Relaxed structures from a DFT study of one CO molecule in hydrogenated amorphous silicon carbonitride (SiCN:H) with 39% H (modelled as Si36N22C28H54)

They can include metastable forms, forms that only their symmetry keeps from distorting, and reference structures, such as a clean host or a free molecule. Many lattices were held, and may come from another functional. Learned potentials proposed many of the starting structures, and made any amorphous part.

A cell of the film with one added CO (29 C, 54 H, 22 N, 1 O and 36 Si atoms), relaxed in r2SCAN+rVV10:
142
Lattice="11.5256 -0.1591 -0.205 -0.1579 11.5632 0.3042 -0.2046 0.3051 11.4798" pbc="T T T"
H 8.461 5.071 0.08
C 0.569 6.868 0.233
H 10.507 8.96 0.236
H -0.038 3.514 0.291
C 5.886 3.791 0.266
C 5.529 7.553 0.348
Si 0.421 8.749 0.309
Si 5.95 1.94 0.365
H 8.155 1.109 0.506
H 4.88 4.142 0.536
H 1.549 6.601 0.645
H 5.32 6.531 0.702
Si 10.789 5.58 0.767
H 6.592 4.263 0.96
C 11.44 3.832 1.074
N 2.23 2.067 1.531
H 10.632 3.309 1.612
N 5.702 10.332 1.572
N 1.249 9.41 1.713
Si 2.949 9.661 1.697
H 2.552 4.607 1.763
Si 5.615 8.609 1.931
N 5.633 1.449 1.972
H 9.012 6.125 2.029
H 7.866 8.364 2.061
Si 1.522 3.597 2.152
N 10.018 6.205 2.187
H 9.987 9.052 2.194
H 3.601 7.344 2.29
H 5 2.155 2.351
N 3.353 11.145 2.569
H 1.468 6.322 2.662
C 3.891 8.33 2.703
N 7.109 8.329 2.746
Si 5.089 11.395 2.744
H 0.03 0.487 2.849
Si 2.487 0.866 2.803
H 7.58 5.343 2.807
H 4.659 4.796 3.065
C 10.476 8.911 3.165
H 6.712 2.74 3.273
Si 0.641 9.722 3.322
H 8.295 0.943 3.404
H 9.052 3.486 3.638
Si 10.284 7.11 3.636
C 0.735 11.592 3.661
H 9.92 9.537 3.86
N 3.338 1.739 4.087
C 1.222 3.923 4.091
Si 1.494 5.814 4.053
C 6.262 2.864 4.258
Si 7.909 5.505 4.252
H 0.733 0.186 4.435
Si 5.264 4.42 4.374
Si 3.137 8.197 4.444
Si 7.611 8.536 4.378
Si 7.64 0.129 4.465
N 1.478 8.756 4.505
C 5.66 11.309 4.468
Si 5.022 1.437 4.627
C 9.051 3.954 4.64
C 8.738 7.099 4.655
N 2.879 6.479 4.854
N 8.214 10.13 4.862
Si 10.993 4.377 4.964
N 6.335 5.634 4.985
C -0.014 6.403 4.976
Si 2.558 2.98 5.15
N 6.213 8.382 5.331
H 9.052 10.131 5.438
Si 7.672 2.875 5.535
C 4.029 4.062 5.687
H 9.059 6.997 5.699
Si 5.422 9.875 5.71
N 7.776 1.13 5.943
Si 0.731 7.939 5.89
C 3.758 9.205 5.901
H 2.993 9.975 5.978
H 9.972 8.787 6.07
Si 6.048 6.881 6.155
H 11.321 3.844 6.308
Si 3.37 5.624 6.32
H 2.35 11.402 6.292
C 4.882 1.389 6.41
C 10.961 8.853 6.512
H -0.224 10.056 6.709
Si 3.183 0.747 6.94
H 0.994 1.927 6.896
C 2.044 2.251 6.883
Si 6.454 0.694 7.046
Si 5.056 3.162 6.971
N 4.536 6.711 6.97
C 6.894 3.643 7.066
H 7.038 4.721 7.097
H 7.123 6.811 7.184
N 1.878 7.788 7.247
Si 3.595 8.122 7.394
C 6.073 10.443 7.354
N 2.325 5.036 7.588
C 10.016 5.629 7.611
H 10.852 8.563 7.562
H 6.968 9.864 7.62
H 7.293 3.239 7.998
H 1.364 7.639 8.112
H 1.876 5.719 8.183
Si 2.55 3.452 8.286
O 10.85 5.978 8.304
N 4.243 3.094 8.505
N 6.343 1.306 8.684
Si 4.918 10.289 8.795
H 8.964 11.107 8.832
N 4.156 8.715 8.936
C 3.457 11.548 8.875
H 9.582 1.099 9.246
Si 4.641 1.532 9.162
C 9.042 0.162 9.429
H 0.979 8.897 9.451
H -0.143 10.241 9.615
Si 7.273 0.494 9.889
C 1.992 3.433 10.116
C 0.733 9.762 10.072
H 0.895 3.428 10.2
Si 2.2 10.914 10.224
H 9.357 4.974 10.255
C 6.009 10.567 10.298
H 2.319 4.432 10.457
H 8.919 6.666 10.549
H 9.387 11.188 10.548
N 1.646 0.69 10.738
H 5.896 4.446 10.73
H 0.413 6.89 10.651
H 2.904 7.264 10.667
Si 3.901 8.366 10.655
H 6.468 9.657 10.688
H 0.644 0.663 10.894
C 4.37 1.389 10.968
C 9.159 5.713 11.037
N 7.219 1.518 11.287
Si 2.541 2.028 11.322
H 6.295 7.784 11.321
C 3.286 9.969 11.4
Si 4.754 11.081 11.545

A cell of the film with one added CO (29 C, 54 H, 22 N, 1 O and 36 Si atoms), relaxed in r2SCAN+rVV10:
142
Lattice="11.5256 -0.1591 -0.205 -0.1579 11.5632 0.3042 -0.2046 0.3051 11.4798" pbc="T T T"
C 0.516 6.879 0.197
H 10.506 9.009 0.232
H -0.013 3.507 0.304
C 5.905 3.802 0.263
Si 0.41 8.766 0.298
Si 5.953 1.95 0.372
C 5.523 7.561 0.351
H 8.148 1.097 0.522
H 4.913 4.164 0.568
H 1.512 6.598 0.563
H 5.317 6.539 0.704
Si 10.778 5.558 0.761
H 6.645 4.277 0.918
C -0.057 3.991 1.29
N 2.238 2.069 1.54
H 10.661 3.311 1.626
N 5.704 10.34 1.574
N 1.251 9.405 1.705
Si 2.95 9.663 1.696
H 2.579 4.603 1.795
Si 5.615 8.616 1.933
N 5.63 1.456 1.977
H 8.993 6.099 2.022
H 7.866 8.363 2.066
Si 1.54 3.598 2.169
N 9.999 6.191 2.174
H 9.994 9.045 2.166
H 3.606 7.347 2.289
H 4.991 2.158 2.353
N 3.354 11.145 2.574
H 1.477 6.314 2.65
C 3.892 8.333 2.702
Si 5.088 11.399 2.747
H 0.029 0.49 2.844
Si 2.487 0.864 2.809
H 7.576 5.344 2.804
N 7.108 8.332 2.75
H 4.649 4.789 3.062
C 10.472 8.905 3.142
H 6.708 2.744 3.276
Si 0.637 9.719 3.312
H 8.295 0.952 3.41
H 9.056 3.496 3.646
Si 10.277 7.105 3.618
C 0.731 11.59 3.656
H 9.908 9.53 3.83
Si 1.494 5.817 4.048
N 3.335 1.739 4.096
C 1.223 3.926 4.108
Si 7.901 5.51 4.248
C 6.259 2.868 4.26
H 0.725 0.177 4.43
Si 5.257 4.421 4.371
Si 3.136 8.203 4.441
Si 7.614 8.543 4.381
Si 7.64 0.136 4.47
N 1.478 8.759 4.494
C 5.661 11.314 4.471
Si 5.02 1.441 4.632
C 9.047 3.963 4.648
C 8.739 7.101 4.655
N 2.876 6.484 4.854
N 8.219 10.137 4.862
Si 10.99 4.396 4.984
N 6.325 5.642 4.973
C -0.016 6.411 4.957
Si 2.557 2.984 5.159
N 6.218 8.392 5.339
H 9.073 10.145 5.412
Si 7.669 2.881 5.536
C 4.028 4.068 5.69
H 9.078 7 5.694
Si 5.42 9.883 5.712
N 7.774 1.137 5.947
Si 0.729 7.938 5.874
C 3.756 9.211 5.898
H 2.991 9.981 5.973
Si 6.043 6.884 6.146
H 9.98 8.809 6.062
Si 3.367 5.63 6.321
H 2.35 11.407 6.302
C 4.881 1.398 6.414
H 11.292 3.909 6.352
C 10.969 8.844 6.506
H -0.199 10.041 6.748
Si 3.183 0.755 6.947
H 0.993 1.937 6.906
C 2.043 2.258 6.892
Si 5.055 3.17 6.974
N 4.535 6.719 6.968
Si 6.453 0.705 7.051
C 6.894 3.653 7.067
H 7.03 4.732 7.095
H 7.126 6.791 7.162
N 1.875 7.786 7.237
Si 3.592 8.129 7.393
C 6.068 10.454 7.356
H 10.851 8.513 7.54
N 2.328 5.044 7.595
H 6.968 9.88 7.612
H 7.294 3.254 8
H 1.355 7.669 8.105
H 1.878 5.73 8.185
Si 2.552 3.461 8.293
N 4.245 3.103 8.509
N 6.345 1.316 8.689
Si 4.917 10.295 8.8
H 8.983 11.216 8.786
N 4.147 8.724 8.936
C 3.46 11.558 8.881
O 9.048 8.411 9.127
Si 4.642 1.542 9.167
H 9.58 1.152 9.317
C 7.968 8.1 9.31
C 9.048 0.199 9.426
H 0.994 8.91 9.448
H -0.138 10.244 9.599
Si 7.276 0.504 9.894
H 9.525 5.428 10.006
C 1.998 3.444 10.125
C 0.738 9.775 10.066
H 0.901 3.445 10.208
Si 2.202 10.927 10.227
C 6.009 10.579 10.303
H 2.331 4.441 10.465
H 9.393 11.17 10.506
H 0.32 6.923 10.605
N 1.648 0.7 10.743
H 5.876 4.441 10.714
H 2.895 7.278 10.673
Si 3.898 8.375 10.657
H 6.449 9.67 10.711
H 0.644 0.68 10.888
C 4.372 1.402 10.974
C 9.168 5.551 11.036
H 8.426 6.357 11.037
N 7.221 1.522 11.296
Si 2.544 2.037 11.329
H 8.641 4.627 11.303
H 6.282 7.794 11.312
C 3.288 9.981 11.401
Si 4.754 11.095 11.55

A cell of the film with one added CO (29 C, 54 H, 22 N, 1 O and 36 Si atoms), relaxed in r2SCAN+rVV10:
142
Lattice="11.5256 -0.1591 -0.205 -0.1579 11.5632 0.3042 -0.2046 0.3051 11.4798" pbc="T T T"
H 11.463 3.351 0.08
C 0.602 6.889 0.233
H 10.502 8.945 0.236
C 5.942 3.781 0.259
Si 0.423 8.765 0.306
Si 5.97 1.929 0.368
C 5.506 7.551 0.352
H 8.171 1.077 0.505
H 4.961 4.155 0.585
Si 10.807 5.603 0.74
H 5.291 6.531 0.706
H 1.581 6.632 0.652
H 6.699 4.245 0.903
C 11.432 3.846 1.06
N 2.224 2.072 1.535
H 10.618 3.349 1.612
N 5.689 10.33 1.574
N 1.236 9.432 1.716
Si 2.937 9.671 1.701
H 2.548 4.607 1.76
Si 5.599 8.608 1.935
N 5.639 1.447 1.975
H 9.003 6.132 1.985
Si 1.513 3.603 2.146
H 7.85 8.358 2.06
N 10.007 6.212 2.155
H 9.986 9.069 2.171
H 5.005 2.156 2.346
H 3.58 7.352 2.294
H 1.489 6.323 2.648
N 3.345 11.154 2.571
C 3.873 8.336 2.706
N 7.094 8.324 2.747
Si 5.081 11.396 2.746
Si 2.48 0.873 2.81
H 7.579 5.335 2.808
H 0.02 0.505 2.865
H 4.658 4.797 3.064
C 10.46 8.922 3.148
H 6.709 2.741 3.277
Si 0.625 9.736 3.326
H 8.284 0.943 3.402
Si 10.272 7.116 3.607
H 9.059 3.487 3.651
C 0.726 11.604 3.672
H 9.892 9.541 3.839
Si 1.494 5.821 4.04
N 3.333 1.744 4.093
C 1.217 3.93 4.091
C 6.26 2.865 4.262
Si 7.905 5.505 4.252
H 0.729 0.193 4.447
Si 5.261 4.422 4.374
Si 3.121 8.208 4.448
Si 7.602 8.535 4.376
Si 7.629 0.129 4.463
N 1.461 8.77 4.511
C 5.65 11.309 4.469
Si 5.017 1.439 4.631
C 8.737 7.1 4.648
C 9.052 3.958 4.652
C -0.02 6.416 4.94
N 2.868 6.488 4.857
N 8.204 10.13 4.858
Si 10.996 4.403 4.961
N 6.332 5.637 4.986
Si 2.553 2.987 5.152
N 6.205 8.383 5.331
H 9.042 10.138 5.434
Si 7.673 2.871 5.54
C 4.025 4.068 5.687
H 9.079 7.007 5.686
Si 5.414 9.875 5.712
N 7.764 1.125 5.94
Si 0.715 7.929 5.884
C 3.747 9.211 5.904
H 9.988 8.845 6.021
H 2.985 9.984 5.981
Si 6.042 6.883 6.155
H 11.339 3.942 6.324
Si 3.365 5.629 6.321
H 2.341 11.411 6.301
C 4.879 1.392 6.414
C 10.932 8.783 6.549
Si 3.176 0.757 6.946
H 0.99 1.942 6.907
C 2.041 2.264 6.892
Si 6.45 0.691 7.049
Si 5.053 3.165 6.967
N 4.53 6.717 6.969
H -0.208 9.95 6.951
C 6.892 3.643 7.069
H 7.035 4.721 7.103
H 7.118 6.811 7.183
N 1.865 7.779 7.242
Si 3.582 8.124 7.393
C 6.062 10.441 7.358
H 10.706 8.325 7.521
N 2.331 5.042 7.6
H 6.955 9.861 7.628
C 10.103 2.615 7.949
H 7.272 3.237 8.007
H 1.35 7.661 8.112
H 1.901 5.732 8.201
Si 2.56 3.462 8.299
N 4.255 3.096 8.507
N 6.359 1.296 8.691
H 9.011 11.433 8.71
Si 4.9 10.289 8.794
O 10.148 3.225 8.91
N 4.134 8.718 8.935
C 3.452 11.559 8.88
Si 4.651 1.535 9.166
H 0.951 8.931 9.439
H -0.16 10.279 9.624
H 9.743 0.726 9.847
C 8.863 11.55 9.79
Si 7.267 0.456 9.899
H 9.641 5.51 9.955
C 2.041 3.465 10.14
C 0.716 9.792 10.07
Si 2.191 10.932 10.226
H 0.952 3.532 10.258
C 5.98 10.553 10.299
H 9.097 10.59 10.264
H 2.443 4.443 10.464
H 0.456 6.907 10.65
N 1.646 0.716 10.734
H 5.896 4.421 10.707
H 2.891 7.266 10.662
Si 3.883 8.37 10.656
H 6.437 9.64 10.683
H 8.775 6.796 10.803
C 9.248 5.814 10.93
H 0.659 0.657 10.962
C 4.379 1.393 10.973
H 8.464 5.095 11.197
N 7.23 1.486 11.291
Si 2.553 2.042 11.329
H 6.272 7.776 11.325
C 3.267 9.974 11.403
Si 4.739 11.079 11.549

A cell of the film with one added CO (29 C, 54 H, 22 N, 1 O and 36 Si atoms), relaxed in r2SCAN+rVV10:
142
Lattice="11.5256 -0.1591 -0.205 -0.1579 11.5632 0.3042 -0.2046 0.3051 11.4798" pbc="T T T"
C 5.915 3.792 0.228
C 0.605 6.901 0.244
H 10.508 8.966 0.231
Si 5.951 1.942 0.346
H -0.044 3.524 0.306
Si 0.429 8.778 0.312
C 5.521 7.561 0.354
C 10.607 0.617 0.481
H 4.925 4.163 0.525
H 8.014 0.929 0.583
H 5.31 6.541 0.709
H 1.584 6.645 0.663
Si 10.815 5.608 0.753
H 6.654 4.26 0.89
C 11.443 3.858 1.08
O 9.945 0.086 1.24
N 2.196 2.055 1.543
H 10.62 3.365 1.623
N 5.7 10.342 1.571
N 1.24 9.448 1.723
Si 2.943 9.68 1.704
H 2.562 4.587 1.791
Si 5.609 8.62 1.937
N 5.662 1.458 1.961
H 9.002 6.158 1.982
H 7.86 8.408 2.065
Si 1.512 3.595 2.169
N 10.006 6.221 2.16
H 10.018 9.034 2.157
H 3.59 7.359 2.287
H 5.063 2.179 2.363
N 3.359 11.162 2.572
H 1.48 6.31 2.659
C 3.881 8.341 2.706
Si 5.094 11.41 2.742
Si 2.489 0.872 2.822
H 7.578 5.348 2.807
N 7.105 8.344 2.75
H 4.654 4.802 3.069
C 10.468 8.917 3.148
H 0.029 0.547 3.224
H 6.72 2.753 3.283
Si 0.633 9.734 3.34
H 8.291 0.966 3.422
Si 10.275 7.114 3.62
H 9.051 3.496 3.651
H 9.876 9.549 3.806
C 0.792 11.577 3.788
N 3.346 1.759 4.089
C 1.212 3.922 4.111
Si 1.49 5.813 4.054
C 6.261 2.875 4.263
Si 7.903 5.515 4.251
Si 5.259 4.428 4.379
Si 3.126 8.199 4.447
Si 7.609 8.548 4.382
Si 7.636 0.143 4.474
N 1.466 8.747 4.509
C 5.657 11.322 4.469
Si 5.021 1.45 4.634
C 9.045 3.965 4.653
C 8.737 7.108 4.655
N 2.871 6.481 4.86
N 8.213 10.144 4.863
H 0.853 11.608 4.887
Si 10.984 4.393 4.989
N 6.33 5.646 4.985
C -0.023 6.405 4.958
Si 2.557 2.988 5.159
N 6.21 8.394 5.334
H 9.067 10.155 5.414
Si 7.666 2.885 5.543
C 4.027 4.071 5.694
H 9.074 7.01 5.695
Si 5.413 9.885 5.709
Si 0.72 7.922 5.889
C 3.749 9.211 5.901
N 7.769 1.141 5.953
H 9.999 8.854 6.014
H 2.982 9.977 5.978
Si 6.044 6.891 6.156
Si 3.366 5.63 6.327
H 2.363 11.407 6.298
C 4.879 1.401 6.415
H 11.287 3.909 6.358
C 10.941 8.786 6.548
Si 3.184 0.757 6.946
H 0.989 1.934 6.897
C 2.039 2.256 6.89
Si 5.051 3.172 6.98
N 4.532 6.719 6.971
H -0.195 9.951 6.951
Si 6.447 0.705 7.053
C 6.889 3.655 7.075
H 7.027 4.734 7.106
H 7.12 6.819 7.183
N 1.871 7.779 7.246
Si 3.587 8.126 7.395
C 6.065 10.452 7.354
H 10.707 8.33 7.519
N 2.324 5.041 7.598
H 6.959 9.87 7.615
H 7.29 3.252 8.007
H 1.358 7.668 8.118
H 1.869 5.727 8.185
Si 2.541 3.458 8.296
N 4.234 3.099 8.513
H 8.808 11.202 8.614
N 6.332 1.316 8.691
Si 4.909 10.291 8.792
N 4.144 8.72 8.937
C 3.458 11.551 8.874
Si 4.629 1.537 9.168
H 9.62 0.982 9.258
H 0.953 8.913 9.446
H -0.149 10.27 9.617
C 8.831 11.651 9.614
Si 7.262 0.48 9.875
H 9.673 5.341 10
C 1.98 3.441 10.128
C 0.726 9.783 10.067
H 0.883 3.428 10.209
Si 2.201 10.923 10.218
C 5.993 10.563 10.296
H 9.306 10.923 10.283
H 2.3 4.442 10.47
N 1.648 0.7 10.718
H 5.895 4.43 10.68
H 8.839 6.741 10.688
H 0.459 6.919 10.661
H 2.905 7.267 10.667
Si 3.895 8.373 10.658
H 6.452 9.653 10.683
H 0.636 0.737 10.78
C 9.273 5.762 10.93
C 4.356 1.396 10.974
N 7.221 1.499 11.279
Si 2.528 2.031 11.329
H 8.458 5.105 11.254
H 6.288 7.79 11.329
C 3.275 9.977 11.404
Si 4.745 11.087 11.546

A cell of the film with one added CO (29 C, 54 H, 22 N, 1 O and 36 Si atoms), relaxed in r2SCAN+rVV10:
142
Lattice="11.5256 -0.1591 -0.205 -0.1579 11.5632 0.3042 -0.2046 0.3051 11.4798" pbc="T T T"
C 0.493 6.89 0.219
H -0.01 3.519 0.334
C 5.904 3.81 0.289
Si 0.41 8.779 0.327
H 10.515 9.045 0.258
Si 5.947 1.959 0.401
C 5.517 7.57 0.376
H 8.14 1.1 0.552
H 4.917 4.178 0.602
H 1.488 6.604 0.582
H 5.313 6.547 0.728
Si 10.762 5.56 0.788
H 6.652 4.284 0.935
C -0.055 4.001 1.32
N 2.234 2.077 1.568
N 5.697 10.349 1.6
H 10.666 3.316 1.656
N 1.251 9.411 1.734
Si 2.949 9.672 1.725
H 2.583 4.609 1.826
N 5.624 1.465 2.005
H 8.977 6.139 2.035
Si 5.612 8.625 1.96
H 7.861 8.401 2.087
Si 1.541 3.607 2.198
N 9.984 6.197 2.198
H 9.994 9.049 2.184
H 3.603 7.356 2.318
H 4.984 2.166 2.381
N 3.349 11.153 2.603
H 1.475 6.321 2.674
C 3.89 8.342 2.731
Si 2.483 0.873 2.838
H 7.566 5.351 2.836
N 7.106 8.346 2.774
Si 5.084 11.408 2.775
H 0.024 0.499 2.872
H 4.651 4.803 3.093
C 10.466 8.912 3.163
H 6.704 2.754 3.304
Si 0.632 9.727 3.339
H 8.291 0.961 3.439
Si 10.269 7.112 3.642
H 9.051 3.505 3.673
C 0.726 11.597 3.684
H 9.896 9.539 3.846
N 3.331 1.747 4.123
C 1.22 3.934 4.135
Si 1.491 5.825 4.073
C 6.256 2.877 4.289
Si 7.898 5.519 4.278
Si 5.256 4.432 4.402
Si 7.609 8.551 4.408
Si 7.636 0.143 4.497
H 0.721 0.184 4.458
Si 3.132 8.212 4.469
N 1.473 8.768 4.523
C 5.657 11.323 4.499
Si 5.017 1.45 4.659
C 9.044 3.971 4.676
C 8.735 7.11 4.683
N 2.871 6.493 4.881
N 8.215 10.145 4.888
Si 10.985 4.404 5.01
N 6.325 5.65 5.01
C -0.021 6.418 4.979
Si 2.554 2.993 5.187
N 6.212 8.398 5.363
H 9.064 10.151 5.448
Si 7.666 2.889 5.565
C 4.024 4.077 5.718
H 9.072 7.013 5.723
Si 5.416 9.89 5.74
Si 0.724 7.943 5.901
C 3.751 9.22 5.927
N 7.77 1.145 5.975
H 2.986 9.99 6.001
H 9.98 8.824 6.085
Si 6.041 6.894 6.181
Si 3.362 5.639 6.348
H 2.345 11.417 6.328
C 4.877 1.406 6.442
H 11.29 3.92 6.378
C 10.965 8.842 6.539
H -0.196 10.035 6.81
H 0.988 1.946 6.932
C 2.039 2.267 6.918
Si 3.178 0.764 6.973
Si 5.051 3.178 7.001
N 4.528 6.727 6.996
Si 6.448 0.711 7.079
C 6.89 3.659 7.096
H 7.028 4.738 7.125
H 7.115 6.81 7.207
N 1.87 7.792 7.264
Si 3.587 8.137 7.42
C 6.065 10.46 7.385
N 2.323 5.051 7.621
H 10.83 8.486 7.564
H 6.961 9.882 7.645
H 7.29 3.259 8.029
H 1.351 7.672 8.131
H 1.873 5.738 8.212
Si 2.546 3.469 8.32
N 4.24 3.112 8.537
N 6.339 1.324 8.717
Si 4.91 10.306 8.826
H 8.987 11.248 8.809
C 3.454 11.567 8.908
O 8.82 8.358 8.957
N 4.147 8.73 8.964
Si 4.637 1.551 9.194
H 9.561 1.19 9.343
C 9.045 0.227 9.451
H 1.004 8.915 9.477
H -0.138 10.243 9.618
Si 7.269 0.514 9.922
H 9.518 5.443 10.027
C 8.441 8.47 10.024
C 0.737 9.779 10.091
H 0.895 3.451 10.234
C 1.992 3.452 10.151
C 6.001 10.59 10.328
Si 2.197 10.937 10.254
H 2.323 4.45 10.492
H 9.402 11.209 10.531
H 0.296 6.937 10.626
H 5.867 4.445 10.738
H 2.887 7.29 10.703
Si 3.892 8.385 10.685
H 6.439 9.684 10.747
N 1.641 0.709 10.77
H 0.637 0.691 10.913
C 4.366 1.412 11.001
C 9.159 5.512 11.061
H 8.366 6.267 11.086
N 7.215 1.53 11.325
H 8.693 4.548 11.301
Si 2.538 2.046 11.357
H 6.284 7.81 11.351
C 3.283 9.991 11.428
Si 4.747 11.106 11.576

A cell of the film with one added CO (29 C, 54 H, 22 N, 1 O and 36 Si atoms), relaxed in r2SCAN+rVV10:
142
Lattice="11.5256 -0.1591 -0.205 -0.1579 11.5632 0.3042 -0.2046 0.3051 11.4798" pbc="T T T"
H 8.241 1.702 0.065
C 0.589 6.814 0.219
H 10.509 8.885 0.199
H -0.048 3.442 0.277
C 5.804 3.79 0.284
C 5.537 7.529 0.328
Si 0.428 8.693 0.288
Si 5.895 1.938 0.353
H 4.821 4.133 0.636
H 1.572 6.548 0.625
Si 10.8 5.526 0.742
H 5.347 6.501 0.673
H 6.557 4.266 0.924
C 11.427 3.774 1.052
C 9.625 0.3 1.27
N 2.193 1.999 1.518
O 9.018 10.822 1.51
H 10.614 3.262 1.592
N 5.689 10.3 1.555
N 1.243 9.361 1.698
Si 2.943 9.613 1.683
H 2.538 4.533 1.767
Si 5.613 8.576 1.917
N 5.592 1.418 1.956
H 9.003 6.076 1.986
H 7.863 8.424 2.046
Si 1.496 3.532 2.146
H 10.069 8.867 2.106
N 10.008 6.124 2.164
H 4.946 2.11 2.339
H 3.605 7.295 2.272
H 1.464 6.26 2.647
N 3.339 11.093 2.558
C 3.888 8.282 2.687
N 7.11 8.303 2.727
Si 5.073 11.357 2.727
Si 2.467 0.807 2.795
H 7.567 5.298 2.786
H 0.016 0.455 2.949
H 4.633 4.754 3.052
C 10.478 8.813 3.116
H 6.691 2.7 3.252
Si 0.63 9.657 3.312
H 8.273 0.93 3.406
H 9.044 3.442 3.629
Si 10.277 7.03 3.618
H 9.848 9.459 3.722
C 0.736 11.52 3.691
Si 1.484 5.754 4.039
N 3.32 1.695 4.065
C 1.199 3.865 4.087
C 6.244 2.823 4.238
Si 7.891 5.459 4.231
Si 7.625 0.093 4.449
Si 5.243 4.377 4.358
Si 3.128 8.145 4.429
Si 7.612 8.495 4.36
C 5.649 11.266 4.449
N 1.469 8.698 4.496
Si 5.003 1.396 4.602
C 9.034 3.91 4.632
C 8.731 7.048 4.641
N 2.867 6.428 4.841
N 8.219 10.098 4.822
H 0.641 11.636 4.782
Si 10.978 4.33 4.973
N 6.317 5.593 4.962
C -0.021 6.341 4.96
Si 2.542 2.93 5.136
N 6.217 8.342 5.318
H 9.086 10.118 5.353
Si 7.652 2.833 5.516
C 4.012 4.016 5.672
H 9.059 6.948 5.684
Si 5.413 9.829 5.691
N 7.755 1.09 5.926
Si 0.724 7.869 5.876
C 3.751 9.156 5.883
H 10.002 8.805 5.984
H 2.985 9.925 5.957
Si 6.041 6.837 6.137
H 11.274 3.83 6.338
Si 3.358 5.578 6.308
H 2.33 11.347 6.28
C 4.855 1.344 6.38
C 10.938 8.734 6.526
Si 3.163 0.699 6.921
H 0.972 1.881 6.874
C 2.022 2.201 6.866
H -0.196 9.897 6.936
Si 6.425 0.651 7.012
Si 5.036 3.114 6.954
C 6.874 3.602 7.047
N 4.529 6.666 6.954
H 7.007 4.682 7.073
H 7.116 6.757 7.163
N 1.876 7.734 7.236
C 6.063 10.4 7.334
Si 3.594 8.079 7.382
H 10.695 8.274 7.493
N 2.308 4.991 7.574
H 6.965 9.832 7.599
H 7.275 3.206 7.98
H 1.362 7.611 8.105
H 1.851 5.675 8.159
Si 2.525 3.406 8.269
N 4.217 3.053 8.485
N 6.299 1.271 8.632
H 8.905 11.329 8.665
Si 4.918 10.259 8.784
N 4.163 8.679 8.921
C 3.442 11.504 8.858
Si 4.611 1.493 9.141
H 9.572 1.176 9.296
C 9.015 0.232 9.352
H 0.98 8.842 9.429
H -0.151 10.175 9.593
Si 7.246 0.52 9.853
H 9.613 5.252 10.005
C 0.73 9.706 10.05
C 1.967 3.382 10.101
H 0.87 3.378 10.182
Si 2.189 10.866 10.204
C 6.013 10.57 10.292
H 2.296 4.379 10.446
H 9.367 11.128 10.359
H 0.426 6.833 10.634
Si 3.905 8.327 10.639
N 1.622 0.635 10.716
H 5.732 4.451 10.736
H 8.834 6.688 10.681
H 2.917 7.218 10.65
H 6.493 9.674 10.691
H 0.621 0.602 10.875
C 9.239 5.7 10.934
C 4.345 1.35 10.952
N 7.168 1.599 11.21
Si 2.509 1.974 11.308
H 8.403 5.079 11.278
H 6.304 7.783 11.3
C 3.279 9.927 11.382
Si 4.738 11.049 11.532
